Relaxed structures: Cmcm NbB(010) on F-43m BN(100)

5 cells of NbB(010) on 8 of BN(100), with [201] along [001]; the film is strained by +2.1% and −1.9% in the plane and +0.2% along its normal. The learned potential PET-MAD placed the film on the substrate, for up to three pairs of terminations. DFT then relaxed up to 6 Å on each side of the interface, with the rest of the substrate held and the rest of the film rigid, and the same atoms of each slab alone.

The interface (94 B, 64 N and 30 Nb atoms), relaxed in r2SCAN+rVV10:
188
Lattice="5.1061 5.1061 0 -5.1061 5.1061 0 0 0 40.32" pbc="T T F"
N -0.002 3.834 6.569
N -2.555 6.387 6.569
N 2.551 6.387 6.569
N -0.002 8.94 6.569
B -0.996 3.83 7.523
B 0.99 3.831 7.523
B -3.549 6.383 7.523
B -1.563 6.384 7.523
B 1.557 6.383 7.523
B 3.543 6.384 7.523
B -0.996 8.936 7.523
B 0.99 8.937 7.523
N -1.277 2.553 8.348
N 1.275 2.553 8.348
N -3.83 5.106 8.348
N -1.278 5.106 8.348
N 1.276 5.106 8.348
N 3.828 5.106 8.348
N -1.277 7.659 8.348
N 1.275 7.659 8.348
B 0 0.021 9.272
B 0 2.533 9.272
B -2.553 2.574 9.272
B 2.553 2.574 9.272
B -2.553 5.086 9.272
B 0 5.127 9.272
B 2.553 5.086 9.272
B 0 7.639 9.272
N -0.001 1.276 10.162
N -2.554 3.829 10.162
N -0.001 3.83 10.153
N 2.553 3.829 10.162
N -2.554 6.383 10.153
N -0.001 6.383 10.162
N 2.553 6.383 10.153
N -0.001 8.936 10.153
B -1.276 1.276 11.062
B 1.276 1.276 11.062
B -3.83 3.83 11.062
B -1.277 3.83 11.062
B 1.277 3.83 11.062
B 3.83 3.83 11.062
B -1.276 6.383 11.062
B 1.276 6.383 11.062
N -1.277 2.553 11.965
N 1.277 2.553 11.965
N -3.83 5.106 11.965
N -1.277 5.106 11.965
N 1.277 5.106 11.965
N 3.83 5.106 11.965
N -1.276 7.659 11.965
N 1.276 7.659 11.965
B 0 0 12.867
B -2.553 2.553 12.867
B 0 2.553 12.867
B 2.553 2.553 12.867
B -2.553 5.106 12.867
B 0 5.106 12.867
B 2.553 5.106 12.867
B 0 7.659 12.867
N 0 1.276 13.77
N -2.553 3.83 13.77
N 0 3.83 13.77
N 2.553 3.83 13.77
N -2.553 6.383 13.77
N 0 6.383 13.77
N 2.553 6.383 13.77
N 0 8.936 13.77
B -1.276 1.276 14.673
B 1.276 1.276 14.673
B -3.83 3.83 14.673
B -1.277 3.83 14.673
B 1.277 3.83 14.673
B 3.83 3.83 14.673
B -1.276 6.383 14.673
B 1.276 6.383 14.673
N -1.277 2.553 15.575
N 1.277 2.553 15.575
N -3.83 5.106 15.575
N -1.277 5.106 15.575
N 1.277 5.106 15.575
N 3.83 5.106 15.575
N -1.276 7.659 15.575
N 1.276 7.659 15.575
B 0 0 16.478
B -2.553 2.553 16.478
B 0 2.553 16.478
B 2.553 2.553 16.478
B -2.553 5.106 16.478
B 0 5.106 16.478
B 2.553 5.106 16.478
B 0 7.659 16.478
N 0.001 1.288 17.378
N -2.545 3.816 17.38
N 0.002 3.82 17.376
N 2.551 3.818 17.378
N -2.551 6.393 17.378
N -0.001 6.396 17.381
N 2.551 6.387 17.378
N -0.003 8.932 17.38
B -1.281 1.287 18.286
B 1.281 1.287 18.27
B -1.266 3.8 18.281
B 1.274 3.814 18.271
B -1.282 6.413 18.28
B 1.28 6.407 18.28
B -1.276 8.928 18.289
B 1.275 8.909 18.274
N -3.825 5.111 19.135
N -1.277 5.107 19.147
N 1.273 5.096 19.136
N -1.28 2.547 19.239
N 1.276 2.55 19.217
N 3.828 5.108 19.168
N -1.279 7.667 19.24
N 1.274 7.66 19.225
B -2.566 4.974 19.946
B 0.013 5.235 19.946
B 0.009 0.008 20.013
B 2.543 5.099 20.016
B 0.006 2.388 20.104
B 2.543 2.72 20.105
B -2.572 2.619 20.185
B 0.014 7.592 20.186
N 0.056 1.108 20.938
N 2.498 3.999 20.94
N -2.596 4.008 20.977
N 0.048 6.202 20.977
Nb -1.273 5.103 22.426
Nb 1.745 6.097 22.414
Nb 0.814 9.215 22.414
Nb -0.246 2.036 22.605
Nb 2.804 3.066 22.604
B -2.304 3.011 23.433
B 0.739 4.085 23.449
B 3.833 5.103 23.432
B -3.286 6.122 23.448
B -0.243 7.196 23.433
B -2.801 4.582 24.341
B 0.254 5.625 24.342
B 1.28 2.55 24.409
B 3.306 6.621 24.364
B -0.747 8.692 24.364
Nb 0.264 0.498 25.126
Nb -0.77 3.58 25.138
Nb 2.295 4.603 25.126
Nb -1.777 6.627 25.138
Nb 1.28 7.657 25.124
Nb 1.28 2.55 26.979
Nb -2.805 4.59 26.978
Nb 0.258 5.617 26.978
Nb 3.323 6.636 26.975
Nb -0.764 8.677 26.975
B 0.258 0.508 27.717
B -0.763 3.572 27.717
B 2.301 4.593 27.717
B -1.784 6.635 27.717
B 1.279 7.657 27.717
B -0.252 2.04 28.752
B 2.812 3.061 28.752
B -1.273 5.103 28.752
B 1.79 6.125 28.752
B 0.769 9.188 28.752
Nb -2.294 3.061 29.5
Nb 0.77 4.082 29.5
Nb 3.833 5.103 29.5
Nb -3.315 6.125 29.5
Nb -0.252 7.146 29.5
Nb -0.254 2.04 31.315
Nb 2.81 3.062 31.315
Nb -1.275 5.104 31.315
Nb 1.789 6.125 31.315
Nb 0.767 9.189 31.315
B -2.296 3.061 32.067
B 0.768 4.082 32.067
B 3.831 5.103 32.067
B -3.317 6.124 32.067
B -0.254 7.145 32.067
B 1.277 2.548 33.073
B -2.808 4.59 33.073
B 0.255 5.612 33.073
B 3.319 6.633 33.073
B -0.766 8.675 33.073
Nb 0.257 0.506 33.801
Nb -0.764 3.57 33.801
Nb 2.3 4.591 33.801
Nb -1.785 6.633 33.801
Nb 1.279 7.655 33.801

The strained slab of Cmcm NbB(010) alone (30 B and 30 Nb atoms), relaxed in r2SCAN+rVV10:
60
Lattice="5.1061 5.1061 0 -5.1061 5.1061 0 0 0 25.6" pbc="T T F"
Nb -0.256 2.033 7.181
Nb 2.807 3.054 7.181
Nb -1.278 5.097 7.181
Nb 1.786 6.118 7.181
Nb 0.765 9.182 7.181
B -2.299 3.054 7.952
B 0.765 4.076 7.952
B 3.828 5.097 7.952
B -3.32 6.118 7.952
B -0.257 7.139 7.952
B 1.275 2.544 8.9
B -2.81 4.586 8.9
B 0.254 5.607 8.9
B 3.318 6.629 8.9
B -0.767 8.671 8.9
Nb 0.254 0.501 9.681
Nb -0.767 3.565 9.681
Nb 2.297 4.586 9.681
Nb -1.788 6.629 9.681
Nb 1.275 7.65 9.681
Nb 1.275 2.544 11.549
Nb -2.81 4.586 11.549
Nb 0.254 5.608 11.549
Nb 3.318 6.629 11.549
Nb -0.767 8.671 11.549
B 0.254 0.501 12.283
B -0.767 3.565 12.283
B 2.296 4.586 12.283
B -1.789 6.629 12.283
B 1.275 7.65 12.283
B -0.256 2.033 13.318
B 2.807 3.054 13.318
B -1.278 5.097 13.318
B 1.786 6.118 13.318
B 0.765 9.182 13.318
Nb -2.298 3.054 14.066
Nb 0.765 4.075 14.066
Nb 3.829 5.097 14.066
Nb -3.32 6.118 14.066
Nb -0.256 7.139 14.066
Nb -0.258 2.034 15.881
Nb 2.806 3.055 15.881
Nb -1.279 5.098 15.881
Nb 1.784 6.119 15.881
Nb 0.763 9.182 15.881
B -2.3 3.054 16.633
B 0.763 4.075 16.633
B 3.827 5.096 16.633
B -3.321 6.118 16.633
B -0.258 7.139 16.633
B 1.272 2.541 17.639
B -2.813 4.584 17.639
B 0.251 5.605 17.639
B 3.315 6.626 17.639
B -0.77 8.669 17.639
Nb 0.253 0.499 18.367
Nb -0.768 3.563 18.367
Nb 2.295 4.584 18.367
Nb -1.789 6.627 18.367
Nb 1.274 7.648 18.367

The interface (94 B, 64 N and 30 Nb atoms), relaxed in r2SCAN+rVV10:
188
Lattice="5.1061 5.1061 0 -5.1061 5.1061 0 0 0 40.32" pbc="T T F"
B -0.003 0.002 7.008
B -2.556 2.555 7.008
B 2.55 2.555 7.008
B -0.002 5.108 7.008
N -0.001 1.27 7.392
N -2.554 3.823 7.392
N -0.001 3.839 7.389
N 2.552 3.823 7.392
N -2.554 6.392 7.389
N -0.001 6.376 7.392
N 2.552 6.392 7.389
N -0.001 8.945 7.389
B -1.276 1.277 8.296
B 1.276 1.277 8.296
B -3.829 3.83 8.296
B -1.277 3.83 8.296
B 1.278 3.831 8.296
B 3.829 3.83 8.296
B -1.276 6.383 8.296
B 1.276 6.383 8.296
N -1.264 2.553 9.204
N 1.264 2.553 9.203
N -3.817 5.106 9.204
N -1.289 5.106 9.203
N 1.289 5.106 9.204
N 3.817 5.106 9.203
N -1.264 7.659 9.204
N 1.264 7.659 9.203
B 0 0 10.11
B -2.553 2.553 10.11
B 0.001 2.554 10.111
B 2.553 2.553 10.11
B -2.552 5.107 10.111
B 0 5.106 10.11
B 2.554 5.107 10.111
B 0.001 7.66 10.111
N 0 1.276 11
N -2.553 3.83 11
N 0 3.83 11
N 2.553 3.83 11
N -2.553 6.383 11
N 0 6.383 11
N 2.553 6.383 11
N 0 8.936 11
B -1.276 1.276 11.903
B 1.276 1.276 11.903
B -3.83 3.83 11.903
B -1.277 3.83 11.903
B 1.277 3.83 11.903
B 3.83 3.83 11.903
B -1.276 6.383 11.903
B 1.276 6.383 11.903
N -1.277 2.553 12.805
N 1.277 2.553 12.805
N -3.83 5.106 12.805
N -1.277 5.106 12.805
N 1.277 5.106 12.805
N 3.83 5.106 12.805
N -1.276 7.659 12.805
N 1.276 7.659 12.805
B 0 0 13.708
B -2.553 2.553 13.708
B 0 2.553 13.708
B 2.553 2.553 13.708
B -2.553 5.106 13.708
B 0 5.106 13.708
B 2.553 5.106 13.708
B 0 7.659 13.708
N 0 1.276 14.61
N -2.553 3.83 14.61
N 0 3.83 14.61
N 2.553 3.83 14.61
N -2.553 6.383 14.61
N 0 6.383 14.61
N 2.553 6.383 14.61
N 0 8.936 14.61
B -1.276 1.276 15.513
B 1.276 1.276 15.513
B -3.83 3.83 15.513
B -1.277 3.83 15.513
B 1.277 3.83 15.513
B 3.83 3.83 15.513
B -1.276 6.383 15.513
B 1.276 6.383 15.513
N -1.277 2.553 16.416
N 1.277 2.553 16.416
N -3.83 5.106 16.416
N -1.277 5.106 16.416
N 1.277 5.106 16.416
N 3.83 5.106 16.416
N -1.276 7.659 16.416
N 1.276 7.659 16.416
B -0.003 0.007 17.305
B 0 2.567 17.325
B 2.555 2.558 17.329
B -2.55 5.123 17.312
B -0.003 5.096 17.332
B 2.554 5.09 17.326
B -0.002 7.647 17.312
B 2.555 7.655 17.305
N -0.003 1.301 18.202
N -2.551 3.837 18.18
N 0.004 6.346 18.236
N -2.56 6.421 18.238
N 2.563 6.36 18.2
N -0.008 8.932 18.18
N -0.002 3.842 18.263
N 2.554 3.811 18.26
B 1.273 8.937 19.025
B -1.274 1.277 19.123
B 1.236 1.32 19.12
B -1.315 3.823 19.139
B 1.32 6.341 19.114
B -1.242 8.947 19.141
B 1.277 3.829 19.212
B -1.277 6.382 19.164
N -3.866 5.111 19.893
N 1.312 7.655 19.89
N -1.375 2.533 20.019
N -1.369 5.096 20.046
N 3.93 5.13 20.021
N -1.184 7.671 20.043
N 1.108 2.558 20.15
N 1.449 5.103 20.147
B -2.68 5.086 20.561
B 0.127 7.683 20.56
B -0.226 2.62 20.852
B 2.78 5.041 20.853
Nb 0.389 0.471 21.833
Nb 2.163 7.188 21.831
Nb 1.277 3.83 22.105
Nb -1.628 4.843 22.332
Nb -0.924 7.922 22.331
B -0.673 2.685 22.784
B 3.226 4.975 22.784
B -3.829 3.829 23.044
B 0.282 5.927 23.013
B -2.835 6.838 23.013
B 0.769 2.214 23.854
B -2.291 3.293 23.916
B 1.785 5.445 23.854
B -0.261 9.471 23.916
B -1.276 6.382 24.047
Nb -1.276 1.276 24.637
Nb 2.772 3.367 24.686
Nb -0.218 4.292 24.686
Nb -3.326 5.347 24.715
Nb 0.773 7.417 24.715
Nb 0.764 2.288 26.541
Nb -2.287 3.31 26.54
Nb 1.789 5.37 26.541
Nb -1.276 6.382 26.55
Nb -0.266 9.454 26.54
B -1.276 1.276 27.281
B 2.809 3.318 27.281
B -0.255 4.34 27.281
B -3.319 5.361 27.281
B 0.766 7.403 27.281
B 0.255 0.766 28.317
B 1.276 3.829 28.317
B -1.787 4.851 28.317
B 2.298 6.893 28.317
B -0.766 7.914 28.317
Nb -0.766 2.809 29.065
Nb -3.83 3.83 29.065
Nb 3.319 4.851 29.065
Nb 0.255 5.872 29.065
Nb -2.808 6.894 29.065
Nb 0.256 0.764 30.88
Nb 1.277 3.828 30.88
Nb -1.786 4.849 30.88
Nb 2.298 6.891 30.88
Nb -0.765 7.912 30.88
B -0.766 2.807 31.632
B 3.319 4.849 31.632
B 0.255 5.87 31.632
B -2.809 6.892 31.632
B 1.276 8.934 31.632
B 0.764 2.294 32.638
B -2.3 3.316 32.638
B 1.785 5.358 32.638
B -1.279 6.379 32.638
B -0.258 9.443 32.638
Nb 2.807 3.318 33.366
Nb -0.257 4.339 33.366
Nb -3.321 5.36 33.366
Nb 3.828 6.381 33.366
Nb 0.764 7.402 33.366
